Relaxed structures: amorphous SiO2/HfO2 with an oxide layer of 50% La and 50% Tc

Each slab has the added oxide between SiO2 below and HfO2 above. Learned potentials melted, quenched and relaxed it. DFT then relaxed only its middle, for up to 12 steps.

A slab (Hf24La4O116Si24Tc4), relaxed in r2SCAN:
172
Lattice="10.5 0 0 0 10.5 0 0 0 31" pbc="T T F"
O 4.05 3.231 5.247
O 6.595 4.036 5.32
O 1.349 4.02 5.5
O 7.47 6.649 5.51
O 6.12 1.372 5.657
O 3.249 5.728 5.73
O 5.039 7.69 5.665
Si 5.555 2.891 5.832
O 9.084 4.483 5.918
O 6.96 9.418 5.867
Si 2.902 4.169 5.98
Si 7.578 5.099 6.084
Si 6.583 7.89 6.147
O 8.576 0.774 6.338
Si 0.034 3.964 6.484
Si 3.808 7.034 6.494
Si 7.029 0.372 6.593
O 2.605 8.134 6.604
O 0.534 10.145 6.836
O 0.008 2.388 6.872
Si 9.966 0.881 7.149
O 5.448 2.96 7.438
Si 1.488 8.949 7.49
O 2.979 3.756 7.571
O 6.995 5.216 7.619
O 0.316 5.029 7.676
O 6.71 7.757 7.771
O 4.504 6.445 7.868
O 0.514 7.755 8.046
O 6.599 0.377 8.217
Si 6.077 6.374 8.338
Si 4.164 3.02 8.395
O 2.411 9.719 8.575
O 9.461 0.794 8.678
Si 0.559 6.25 8.687
O 3.743 1.508 8.804
Si 7.944 0.16 9.278
O 2.02 6.359 9.483
Si 2.919 0.386 9.592
O 4.591 3.811 9.711
O 9.945 5.996 9.792
O 8.406 9.132 9.767
O 5.975 6.085 9.917
O 1.77 1.052 10.534
O 4.039 10.23 10.516
O 7.235 0.65 10.686
Si 5.061 4.976 10.704
Si 2.524 6.594 11.032
O 0.105 9.728 11.022
Si 9.251 8.874 11.159
O 9.906 1.958 11.321
O 3.715 5.572 11.359
Si 10.13 6.011 11.397
Si 0.519 0.746 11.525
O 3.19 8.021 11.52
O 5.878 8.949 11.645
O 9.34 7.381 11.749
Si 4.255 9.239 11.743
O 5.964 4.416 11.88
O 9.531 4.613 11.896
O 1.172 6.252 11.881
Si 6.944 10.142 11.965
Si 9.311 3.083 12.362
O 8.427 9.599 12.38
O 7.737 2.75 12.638
O 1.799 3.121 12.844
O 5.047 2.205 13.038
Si 6.248 3.338 13.044
O 0.664 0.617 13.135
O 4.107 10.08 13.129
O 6.585 0.296 13.403
Si 5.028 0.759 13.845
O 9.992 2.804 13.811
Tc 1.466 2.348 14.312
O 2.728 1.247 14.487
O 6.229 4.045 14.484
O 8.7 5.069 14.476
La 9.149 0.558 14.617
O 6.774 8.173 14.975
O 4.993 0.864 15.422
O 1.992 3.613 15.521
O 7.893 2.399 15.568
Tc 8.195 4.106 15.749
O 0.358 1.697 15.777
O 10.373 9.231 15.822
La 4.396 4.299 16.074
O 0.31 6.538 16.144
Tc 6.851 8.719 16.568
O 7.727 10.205 16.575
O 7.042 4.986 16.681
Tc 0.668 8.04 16.793
O 2.397 8.266 16.837
O 9.558 4.023 16.865
O 5.218 8.954 17.268
Hf 0.921 3.127 17.408
O 4.625 6.109 17.357
O 7.707 7.587 17.468
La 4.248 0.895 17.654
O 5.119 3.091 17.738
O 2.004 4.638 17.935
O 1.983 1.59 18.121
Hf 3.954 7.608 18.414
O 0.131 8.113 18.418
La 6.366 5.018 19.004
O 3.292 9.483 19.438
O 5.437 0.389 19.515
O 0.384 3.231 19.474
O 2.353 6.849 19.52
O 5.197 7.089 19.756
O 7.882 3.144 19.852
O 3.092 3.23 19.963
Hf 1.829 4.904 20.002
O 8.356 10.466 19.979
O 0.744 10.38 20.095
Hf 1.596 1.694 20.203
O 7.685 6.583 20.17
Hf 7.011 1.373 20.306
Hf 1.647 8.594 20.375
O 0.015 5.249 20.897
O 5.498 4.907 21.224
Hf 9.313 3.42 21.312
Hf 4.287 10.305 21.326
O 10.409 8.386 21.384
Hf 9.615 10.406 21.44
Hf 9.202 6.746 21.468
Hf 6.147 7.08 21.54
O 5.436 1.699 21.603
O 0.076 1.79 21.562
Hf 4.263 3.412 21.592
O 2.847 1.393 21.8
O 5.43 8.849 21.76
O 2.694 4.823 21.873
O 2.72 8.862 21.929
O 8.153 1.56 21.975
O 8.2 4.976 22.046
O 7.876 8.248 22.025
O 4.043 3.275 23.596
O 9.292 3.277 23.591
O 4.041 6.774 23.589
O 9.29 6.775 23.584
O 4.046 10.279 23.595
O 9.294 10.28 23.588
O 1.513 3.276 23.79
O 6.762 3.274 23.788
O 1.509 6.777 23.779
O 6.761 6.775 23.778
O 1.516 10.279 23.789
O 6.763 10.275 23.786
Hf 2.63 1.528 24.08
Hf 7.878 1.525 24.073
Hf 2.626 5.028 24.073
Hf 7.877 5.026 24.067
Hf 2.627 8.525 24.071
Hf 7.877 8.525 24.066
Hf 0.038 3.276 25.179
Hf 5.29 3.274 25.181
Hf 0.038 6.776 25.171
Hf 5.29 6.773 25.174
Hf 0.04 10.275 25.176
Hf 5.291 10.273 25.18
O 9.239 5.031 25.547
O 3.993 8.524 25.546
O 9.242 8.527 25.541
O 1.183 1.526 25.603
O 3.992 1.528 25.559
O 6.435 1.522 25.6
O 9.241 1.528 25.551
O 1.182 5.029 25.597
O 3.991 5.029 25.551
O 6.435 5.026 25.595
O 1.184 8.523 25.596
O 6.436 8.521 25.596

A slab (Hf24La4O116Si24Tc4), relaxed in r2SCAN:
172
Lattice="10.5 0 0 0 10.5 0 0 0 31" pbc="T T F"
O 5.556 5.339 5.332
O 2.915 6.08 5.359
O 3.831 10.454 5.371
O 4.749 7.971 5.452
O 6.627 9.704 5.475
O 1.243 9.675 5.606
Si 4.431 6.442 5.837
O 7.293 3.114 5.884
O 9.223 9.119 5.874
Si 5.069 9.499 5.911
O 1.045 4.351 5.993
O 0.517 7.113 5.991
Si 2.395 0.167 6.169
O 1.891 1.73 6.224
Si 1.555 5.878 6.248
O 9.864 2.401 6.295
Si 6.113 4.17 6.33
Si 0.204 8.68 6.382
Si 7.862 9.688 6.552
Si 0.844 2.901 6.729
O 4.822 3.277 6.803
Si 8.362 2.306 6.861
O 8.015 0.734 7.04
O 4.457 6.346 7.451
O 5.171 9.845 7.51
O 6.718 4.893 7.669
O 2.683 10.059 7.656
O 1.917 5.953 7.829
O 7.599 8.615 7.767
O 0.293 8.938 7.989
O 8.348 3.036 8.332
O 0.941 3.118 8.342
Si 4.509 2.993 8.382
Si 3.371 5.82 8.514
Si 4.021 10.445 8.492
O 3.85 1.557 8.581
Si 7.117 3.914 8.913
O 3.652 4.265 8.932
O 5.895 2.905 9.209
Si 7.538 8.145 9.294
Si 0.54 9.163 9.545
O 8.858 7.234 9.594
O 6.32 7.141 9.72
O 10.357 5.04 9.819
Si 0.591 3.551 9.869
O 3.25 6.651 9.893
O 4.338 9.825 9.938
O 1.541 10.441 9.912
O 0.783 7.697 10.208
O 7.381 9.448 10.224
O 10.226 2.194 10.296
O 7.353 4.759 10.258
O 9.805 9.981 10.294
Si 10.115 6.551 10.357
Si 0.284 0.741 10.687
Si 6.467 5.981 10.856
O 1.683 3.662 11.03
O 4.996 5.596 11.378
Si 3.686 6.582 11.455
Si 4.441 9.636 11.54
Si 7.488 9.873 11.786
O 4.015 8.116 11.939
O 9.809 6.472 11.961
O 0.721 0.75 12.248
O 7.194 6.499 12.182
O 5.907 9.873 12.192
O 3.444 0.182 12.256
O 8.268 0.626 12.389
O 2.759 6.032 12.649
O 8.423 8.707 12.572
Si 8.546 7.092 12.778
Si 2.119 0.417 13.158
La 1.663 3.93 13.278
O 6.427 4.078 13.536
O 1.604 9.527 13.829
O 2.186 1.76 14.015
La 9.625 10.414 14.093
O 10.064 2.928 14.338
O 5.177 6.436 14.326
O 8.689 6.837 14.333
O 3.83 4.025 14.561
Tc 5.366 4.763 14.633
La 2.77 7.425 14.743
O 1.039 5.878 14.845
O 7.377 9.568 15.087
O 10.221 8.637 15.743
O 8.75 4.669 15.797
Hf 9.997 6.643 15.798
O 8.66 1.482 15.949
Tc 9.464 2.999 15.946
O 6.026 4.482 16.232
O 2.136 9.714 16.196
Tc 6.689 9.013 16.541
O 6.789 7.295 16.587
O 5.072 9.479 16.559
O 0.348 2.999 16.915
O 3.679 6.781 16.907
O 1.153 7.301 17.164
Tc 1.009 9.067 17.295
Hf 7.447 5.175 17.592
O 9.034 6.429 17.655
O 10.28 10.268 17.698
O 8.316 3.371 17.858
O 7.577 9.682 17.896
O 5.91 5.775 18.71
O 2.199 9.337 18.704
Hf 4.071 6.705 18.768
O 5.109 1.136 19.271
O 10.422 8.294 19.279
O 0.023 4.746 19.392
O 4.856 8.536 19.376
Hf 8.987 9.822 19.531
O 9.725 1.273 19.609
Hf 9.14 3.252 19.707
Hf 9.435 6.484 19.681
Hf 3.621 10.456 19.748
O 4 4.85 19.817
O 7.943 5.127 19.824
O 2.368 1.646 19.873
O 2.439 6.928 20.12
O 7.976 7.93 20.096
O 7.392 2.928 20.625
Hf 5.877 4.748 20.65
La 1.937 4.601 20.75
O 7.405 10.311 20.661
Hf 0.849 1.13 20.95
Hf 6.145 1.416 20.897
Hf 1.243 8.299 20.91
Hf 6.218 8.479 20.878
O 10.206 9.888 21.314
O 2.282 9.992 21.254
O 0.009 2.974 21.381
O 5.441 6.603 21.367
O 10.473 6.671 21.417
O 4.951 10.128 21.421
O 4.97 3.069 21.461
O 1.048 1.304 23.047
O 6.298 1.304 23.045
O 1.049 4.805 23.049
O 6.299 4.806 23.047
O 6.3 8.302 23.047
O 1.052 8.299 23.051
O 3.771 1.312 23.241
O 9.021 1.303 23.239
O 3.77 4.815 23.242
O 9.022 4.807 23.243
O 3.771 8.31 23.242
O 9.023 8.304 23.242
Hf 4.886 3.063 23.529
Hf 10.136 3.056 23.529
Hf 4.889 6.561 23.531
Hf 10.14 6.556 23.534
Hf 4.886 10.06 23.528
Hf 10.137 10.055 23.529
Hf 2.301 1.311 24.631
Hf 7.549 1.304 24.629
Hf 2.301 4.811 24.634
Hf 7.551 4.805 24.632
Hf 2.304 8.309 24.635
Hf 7.552 8.304 24.632
O 1.005 3.061 25.005
O 6.255 3.059 25.003
O 1.01 6.555 25.01
O 6.259 6.556 25.005
O 1.005 10.061 25.004
O 6.254 10.059 25.003
O 3.447 3.062 25.055
O 8.696 3.053 25.052
O 3.453 6.563 25.061
O 8.701 6.556 25.059
O 3.447 10.062 25.053
O 8.696 10.054 25.053

A slab (Hf24La4O116Si24Tc4), relaxed in r2SCAN:
172
Lattice="10.5 0 0 0 10.5 0 0 0 31" pbc="T T F"
O 7.792 6.409 5.275
O 9.318 0.576 5.389
O 6.5 4.325 5.428
O 5.131 6.697 5.383
O 0.735 9.336 5.413
O 4.4 3.028 5.465
O 9.634 3.344 5.559
O 7.236 1.981 5.714
O 1.735 3.892 5.65
O 2.828 7.731 5.672
Si 6.416 5.857 5.85
O 10.344 5.91 5.766
Si 8.843 1.992 6.049
Si 5.953 2.95 6.03
O 9.013 8.357 6.029
Si 9.833 9.723 6.125
Si 0.259 4.372 6.17
Si 9.035 6.769 6.231
Si 2.049 9.017 6.27
Si 3.193 3.701 6.378
O 2.794 10.474 6.378
Si 3.943 6.858 6.486
O 3.531 5.275 6.859
O 3.059 2.506 7.501
O 6.294 5.914 7.479
O 9.304 1.963 7.618
O 5.747 2.725 7.619
Si 2.815 0.906 7.73
O 4.352 7.884 7.722
O 9.842 10.011 7.725
O 0.318 4.396 7.797
O 8.743 6.346 7.803
O 1.593 8.544 7.753
O 1.346 0.961 8.421
Si 10.226 0.905 8.452
O 3.918 0.04 8.616
Si 7.461 5.685 8.581
O 7.516 4.09 8.898
O 1.502 6.414 9.011
Si 4.279 8.964 8.951
Si 6.249 3.088 9.092
Si 0.678 5.055 9.217
Si 1.673 7.984 9.246
O 5.676 8.887 9.723
O 6.632 1.743 9.906
O 3.1 8.379 9.9
O 9.804 0.977 10.002
O 5.075 3.795 9.975
O 7.094 6.396 9.961
O 1.674 4.143 10.14
O 9.884 5.393 10.153
O 0.571 8.611 10.239
O 8.038 9.594 10.581
Si 6.551 9.136 11.048
Si 9.024 0.237 11.194
Si 6.559 1.426 11.504
Si 4.941 3.92 11.599
Si 6.919 6.244 11.572
Si 2.01 4.609 11.664
O 2.569 6.19 11.739
Si 9.807 5.671 11.77
Si 0.31 8.61 11.838
O 5.918 10.456 11.8
O 8.108 1.315 12.012
O 5.641 5.331 11.997
O 6.68 7.806 11.982
O 3.389 3.841 12.075
O 5.767 2.644 12.237
O 8.243 5.497 12.165
O 10.084 7.219 12.176
O 10.019 9.96 12.208
O 2.754 0.738 12.313
O 0.532 4.757 12.387
O 1.68 8.641 12.735
Tc 2.814 7.288 13.21
O 4.35 7.915 13.329
Tc 2.588 1.321 13.899
O 1.618 2.72 13.867
O 4.165 1.653 14.537
O 2.309 6.46 14.561
O 1.811 0.116 14.864
O 8.256 3.481 14.978
O 5.195 4.47 15.194
La 6.577 2.261 15.301
O 10.31 5.305 15.892
O 0.428 8.146 15.976
O 4.561 7.019 16.212
Hf 9.646 3.242 16.421
O 8.732 1.294 16.577
Tc 5.123 5.482 16.603
O 0.928 2.468 16.912
Tc 0.239 6.687 16.885
La 0.587 0.135 17.143
O 6.668 5.579 17.277
O 6.285 2.123 17.503
O 1.695 6.277 17.686
O 4.146 4.691 17.838
O 9.529 6.987 18.005
O 9.108 3.804 18.127
Hf 7.637 0.715 18.217
O 6.341 9.715 18.205
O 2.09 9.702 18.422
O 9.3 10.048 18.642
La 1.993 3.817 18.983
La 5.848 3.524 19.473
O 7.814 2.043 19.8
O 0.293 5.15 19.804
O 4.082 7.578 19.834
O 0.365 2.375 19.876
O 3.774 2.501 19.865
O 7.547 7.574 19.95
Hf 5.817 8.788 19.888
O 7.595 4.842 20.051
Hf 2.501 8.965 20.15
Hf 9.314 3.85 20.192
O 0.548 8.025 20.172
Hf 9.147 8.879 20.318
O 4.38 10.086 20.547
O 7.23 9.996 20.709
O 2.429 5.342 21.098
O 2.04 0.079 21.244
Hf 3.839 1.333 21.449
O 5.569 5.203 21.382
Hf 0.607 6.374 21.434
O 9.539 0.002 21.491
Hf 7.461 6.251 21.509
Hf 7.696 1.156 21.62
Hf 0.563 1.364 21.569
Hf 4.033 6.428 21.568
O 5.802 2.065 21.83
O 9.334 5.251 21.797
O 9.242 2.552 22.001
O 5.796 7.745 21.97
O 9.2 7.716 22.019
O 2.336 7.757 22.017
O 2.232 2.486 22.091
O 0.521 1.301 23.668
O 4.018 1.302 23.668
O 7.519 1.303 23.669
O 0.521 6.553 23.66
O 4.022 6.553 23.659
O 7.523 6.553 23.661
O 0.521 3.828 23.858
O 4.018 3.828 23.855
O 7.52 3.829 23.857
O 0.521 9.08 23.857
O 4.026 9.081 23.856
O 7.524 9.082 23.854
Hf 2.269 2.711 24.15
Hf 5.769 2.713 24.147
Hf 9.269 2.713 24.148
Hf 2.273 7.965 24.14
Hf 5.774 7.965 24.14
Hf 9.271 7.964 24.143
Hf 0.522 5.3 25.245
Hf 4.02 5.301 25.243
Hf 7.521 5.301 25.245
Hf 0.521 0.048 25.251
Hf 4.024 0.048 25.25
Hf 7.523 0.049 25.251
O 2.269 1.341 25.625
O 5.766 1.345 25.623
O 9.273 1.343 25.623
O 2.27 6.593 25.612
O 5.771 6.596 25.615
O 9.274 6.594 25.617
O 2.271 4.151 25.674
O 5.769 4.155 25.669
O 9.27 4.153 25.672
O 2.274 9.399 25.67
O 5.776 9.402 25.672
O 9.269 9.4 25.675

A slab (Hf24La4O116Si24Tc4), relaxed in r2SCAN:
172
Lattice="10.5 0 0 0 10.5 0 0 0 31" pbc="T T F"
O 3.676 7.601 5.273
O 3.082 10.198 5.406
O 5.307 5.463 5.488
O 2.122 2.226 5.569
O 2.661 4.949 5.563
O 0.123 4.007 5.764
O 5.762 9.239 5.779
Si 3.829 6.07 5.87
O 0.396 0.261 5.997
O 7.866 4.524 6.022
O 7.292 7.121 6.013
Si 4.127 9.036 5.952
Si 1.979 0.696 6.145
O 8.884 2.026 6.122
Si 1.704 3.715 6.126
O 8.358 9.813 6.076
Si 9.169 3.607 6.447
Si 6.698 5.622 6.369
Si 7.172 8.71 6.445
Si 9.377 0.523 6.575
O 3.804 6.419 7.453
O 4.008 9.13 7.568
O 2.336 0.606 7.74
O 1.901 3.538 7.729
O 6.119 5.39 7.921
O 9.402 3.874 8.032
O 7.287 8.563 8.079
O 9.405 0.626 8.202
O 8.967 6.445 8.316
Si 4.685 5.792 8.644
Si 3.455 10.267 8.564
Si 9.754 5.168 8.937
O 0.86 5.498 8.989
Si 8.414 7.812 8.99
O 4.608 0.813 9.086
Si 2.04 4.342 9.123
O 9.729 8.782 9.159
O 3.62 4.739 9.312
Si 9.853 10.371 9.545
O 2.693 9.394 9.733
O 5.043 6.878 9.844
O 0.789 0.542 9.936
O 9.101 4.848 10.336
O 7.834 7.421 10.408
O 1.629 3.487 10.474
Si 4.716 0.505 10.752
O 5.171 9.431 10.889
Si 1.876 10.266 10.858
O 9.056 10.468 10.967
Si 5.075 7.833 11.174
O 3.17 0.648 11.409
O 5.769 1.484 11.454
Si 8.788 4.466 11.846
O 7.777 3.228 11.932
O 0.891 9.517 11.94
Si 1.299 4.04 11.96
O 1.891 5.561 11.951
Si 7.851 7.311 12.013
O 3.687 7.504 11.998
O 6.253 7.53 12.277
Si 9.75 9.792 12.311
O 10.252 4.043 12.419
Si 6.367 2.607 12.509
O 8.255 5.829 12.549
O 8.928 8.383 12.579
O 5.302 3.758 12.811
Si 2.807 6.52 12.859
O 1.979 3.198 13.197
O 9.655 0.223 13.586
O 3.052 9.937 13.946
O 6.69 1.954 13.973
O 1.739 7.273 13.95
O 3.383 5.602 14.1
Si 1.517 2.993 14.737
O 4.386 8.027 14.697
O 0.023 2.83 15.135
La 4.953 3.539 15.051
O 6.707 6.778 15.149
La 8.595 1.348 15.254
O 2.516 1.773 15.295
Tc 1.842 6.048 15.327
Tc 2.506 10.453 15.426
O 0.196 5.7 15.523
O 9.061 7.667 15.606
O 2.22 4.192 15.694
O 1.022 9.752 15.701
Tc 5.621 7.864 15.819
O 6.297 9.475 16.148
O 8.2 3.213 16.634
O 2.364 6.822 16.694
O 3.611 10.013 16.684
O 5.434 1.938 16.762
O 5.712 4.599 16.863
O 9.117 9.964 16.956
Tc 8.961 8.243 17.166
O 4.904 7.225 17.267
O 10.39 1.646 17.697
La 10.207 3.863 17.651
Hf 5.417 0.245 17.809
O 7.461 7.634 17.837
Hf 6.838 2.998 18.035
O 10.323 7.555 17.996
O 7.28 0.868 18.18
Hf 5.405 5.566 18.609
O 7.427 4.875 18.862
Hf 9.343 0.707 18.996
O 4.327 1.143 19.244
O 5.17 3.62 19.248
O 1.662 3.543 19.403
O 3.63 5.761 19.403
O 8.694 9.263 19.417
O 5.442 9.358 19.361
O 10.033 5.255 19.544
O 0.744 9.874 19.487
O 8.387 2.582 19.552
Hf 3.444 3.017 20.067
Hf 10.398 8.059 20.188
Hf 7.037 8.341 20.177
O 6.077 6.579 20.32
Hf 8.245 5.175 20.669
O 1.365 6.798 20.792
O 8.651 7.144 20.828
Hf 1.002 4.832 20.902
O 9.952 1.216 20.963
Hf 4.726 0.086 21.052
Hf 1.235 0.213 21.244
O 6.391 1.209 21.224
O 2.935 1.424 21.243
La 3.814 6.807 21.357
Hf 8.052 2.107 21.542
O 2.944 4.261 21.632
O 3.068 9.315 21.622
O 7.007 3.87 21.651
O 9.813 4.049 21.729
O 6.227 9.133 21.747
O 10.379 9.186 21.777
O 4.744 0.183 23.346
O 8.235 0.182 23.349
O 1.244 0.18 23.352
O 1.246 5.432 23.356
O 4.749 5.435 23.358
O 8.238 5.433 23.36
O 1.249 2.903 23.545
O 8.244 2.907 23.548
O 1.248 8.153 23.548
O 8.246 8.153 23.548
O 4.745 2.906 23.55
O 4.75 8.153 23.551
Hf 2.997 4.019 23.839
Hf 6.495 4.023 23.842
Hf 9.997 4.02 23.837
Hf 2.999 9.267 23.832
Hf 6.497 9.269 23.832
Hf 9.996 9.268 23.833
Hf 1.246 1.431 24.935
Hf 4.745 1.429 24.935
Hf 8.243 1.432 24.934
Hf 1.248 6.683 24.94
Hf 4.749 6.682 24.945
Hf 8.246 6.683 24.944
O 2.999 0.133 25.305
O 6.492 0.136 25.306
O 9.989 0.135 25.305
O 2.997 5.385 25.314
O 6.494 5.386 25.322
O 9.998 5.386 25.312
O 2.994 2.575 25.364
O 6.495 2.578 25.364
O 9.998 2.576 25.357
O 2.998 7.827 25.362
O 6.5 7.831 25.366
O 9.997 7.829 25.362

A slab (Hf24La4O116Si24Tc4), relaxed in r2SCAN:
172
Lattice="10.5 0 0 0 10.5 0 0 0 31" pbc="T T F"
O 2.317 4.683 5.191
O 4.77 3.497 5.384
O 10.159 4.002 5.353
O 4.715 6.122 5.462
O 7.372 3.883 5.743
Si 3.841 4.795 5.783
O 1.594 2.268 5.965
Si 1.159 3.825 5.979
O 6.919 7.622 5.995
O 6.469 1.469 6.216
O 2.811 0.039 6.337
Si 6.066 3.047 6.267
Si 8.874 3.632 6.305
O 8.157 9.908 6.338
Si 5.41 7.195 6.471
O 4.389 8.449 6.539
O 8.982 2.022 6.598
O 9.612 7.793 6.752
Si 7.846 0.887 6.894
Si 8.081 8.376 6.879
Si 2.26 1.358 7.113
Si 3.17 9.232 7.23
O 3.602 4.779 7.382
O 1.856 8.238 7.397
O 1.033 4.197 7.566
O 8.996 4.578 7.627
O 5.712 3.369 7.839
O 3.384 2.216 7.926
Si 0.318 7.854 7.872
O 5.585 6.609 7.986
O 1.217 0.791 8.216
Si 4.162 3.597 8.325
O 7.567 8.204 8.438
O 7.768 0.681 8.479
Si 10.361 4.846 8.48
O 0.245 6.421 8.646
O 3.718 9.927 8.607
O 10.392 9.069 8.849
Si 6.33 7.457 9.179
Si 0.707 10.328 9.419
O 5.675 0.953 9.761
O 3.965 3.917 9.849
Si 4.755 10.098 9.842
Si 7.257 1.191 9.906
O 5.542 8.688 9.869
O 10 4.309 9.962
O 7.908 2.604 10.306
O 6.677 6.407 10.328
O 1.808 9.598 10.344
O 10.148 0.554 10.435
Si 8.941 3.65 11.048
O 7.704 0.185 11.206
Si 3.637 4.512 11.337
O 2.701 5.808 11.288
O 4.08 10.366 11.268
O 9.718 8.559 11.457
Si 9.379 10.08 11.501
Si 6.565 5.616 11.744
Si 2.602 9.964 11.749
O 7.941 4.716 11.758
O 5.177 4.801 11.89
O 9.966 3.005 12.119
O 2.818 3.354 12.145
La 1.072 7.184 12.065
O 1.79 0.715 12.332
O 2.591 8.633 12.6
Hf 1.207 2.48 12.907
O 9.155 0.105 13.038
Si 7.526 0.173 13.046
O 6.653 6.667 12.97
O 6.744 9.284 13.082
O 6.966 1.339 13.942
O 10.244 6.202 13.963
Si 6.551 7.938 13.962
O 1.513 4.016 14.386
O 0.589 9.028 14.44
O 0.755 1.448 14.648
O 8.02 7.859 14.816
O 5.351 7.92 14.979
O 3.031 10.305 14.975
Tc 9.077 6.461 15.199
Tc 1.353 10.345 15.229
O 8.136 5.106 15.305
Si 6.706 1.259 15.647
O 6.276 10.152 15.785
O 5.518 2.226 16.049
Tc 2.259 4.033 15.967
O 3.826 4.678 15.962
O 8.123 1.508 16.392
O 3.436 8.157 16.573
Tc 4.923 9.074 16.636
O 2.378 2.502 16.671
O 9.829 6.731 16.699
O 1.047 10.188 16.864
O 1.41 5.074 17.046
O 4.409 10.459 17.482
O 9.279 4.063 17.608
O 5.761 8.152 17.777
Hf 8.72 2.257 18.179
La 4.635 2.592 18.151
La 3.573 6.357 18.296
O 5.54 4.962 18.532
O 0.145 1.857 18.564
O 6.648 1.817 18.69
Hf 10.295 5.452 18.653
O 1.317 6.75 19.14
O 8.802 6.333 19.452
O 2.916 3.914 19.607
O 2.806 1.031 19.671
O 8.555 0.678 19.924
Hf 6.864 5.406 19.947
Hf 1.363 2.431 19.97
O 7.966 3.603 20.005
O 0.19 4.164 20.12
O 3.555 7.58 20.065
O 6.947 7.38 20.461
Hf 6.728 1.419 20.622
O 5.021 2.48 20.925
Hf 1.635 7.448 21.032
O 10.484 8.925 21.046
O 5.451 10.376 20.969
O 5.342 5.37 21.257
Hf 3.641 0.622 21.397
Hf 8.89 7.429 21.355
Hf 9.543 0.153 21.534
O 0.026 1.972 21.464
Hf 9.277 3.809 21.545
Hf 3.801 4.157 21.468
O 0.054 6.35 21.552
La 5.16 8.001 21.595
O 2.726 9.32 21.942
O 2.637 2.362 21.985
O 8.061 5.529 21.962
O 2.646 5.8 21.984
O 8.04 9.289 22.043
O 7.971 2.162 22.082
O 3.936 0.496 23.641
O 9.188 0.489 23.649
O 3.934 3.998 23.645
O 9.185 3.995 23.648
O 3.93 7.505 23.643
O 9.182 7.494 23.647
O 1.411 0.497 23.836
O 6.662 0.496 23.842
O 1.409 3.998 23.837
O 6.661 3.996 23.842
O 1.405 7.498 23.837
O 6.657 7.496 23.839
Hf 2.527 2.247 24.126
Hf 7.777 2.245 24.135
Hf 2.523 5.75 24.128
Hf 7.774 5.748 24.133
Hf 2.526 9.248 24.125
Hf 7.775 9.246 24.132
Hf 5.189 0.495 25.227
Hf 10.444 0.493 25.228
Hf 5.189 3.995 25.229
Hf 10.441 3.995 25.23
Hf 5.186 7.497 25.227
Hf 10.439 7.496 25.229
O 1.09 2.245 25.65
O 3.898 2.248 25.598
O 9.15 2.248 25.604
O 9.148 5.748 25.603
O 3.894 5.752 25.599
O 9.148 9.245 25.605
O 3.897 9.252 25.599
O 6.338 2.245 25.655
O 1.088 5.747 25.652
O 6.335 5.747 25.655
O 1.09 9.246 25.652
O 6.337 9.244 25.655
